Relaxed crystal structures

V3Sb2 (R-3m), relaxed in PBEsol:
{"group": "R-3m", "cell": {"a": 5.447, "c": 20.212}, "sites": [["V", "18h", 0.491, 0.509, 0.1104], ["Sb", "6c", 0, 0, 0.1103], ["Sb", "6c", 0, 0, 0.331]]}

VSb (Cmcm), relaxed in PBEsol:
{"group": "Cmcm", "cell": {"a": 4.24, "b": 6.644, "c": 5.632}, "sites": [["V", "4a", 0, 0, 0], ["Sb", "4c", 0, 0.3533, 0.25]]}

KV3Te3 (P-6), relaxed in PBEsol:
{"group": "P-6", "cell": {"a": 9.525, "c": 4.43}, "sites": [["K", "1a", 0, 0, 0], ["K", "1d", "1/3", "2/3", 0.5], ["V", "3j", 0.4831, 0.1831, 0], ["V", "3k", 0.5354, 0.3619, 0.5], ["Te", "3j", 0.0209, 0.6265, 0], ["Te", "3k", 0.306, 0.0343, 0.5]]}

KCo2Sb2 (I4/mmm), relaxed in PBEsol:
{"group": "I4/mmm", "cell": {"a": 3.882, "c": 14.836}, "sites": [["K", "2a", 0, 0, 0], ["Co", "4d", 0, 0.5, 0.25], ["Sb", "4e", 0, 0, 0.3513]]}

ZrVSb (I4/mmm), relaxed in PBEsol:
{"group": "I4/mmm", "cell": {"a": 3.986, "c": 14.327}, "sites": [["V", "4c", 0, 0.5, 0], ["Sb", "4e", 0, 0, 0.1299], ["Zr", "4e", 0, 0, 0.335]]}
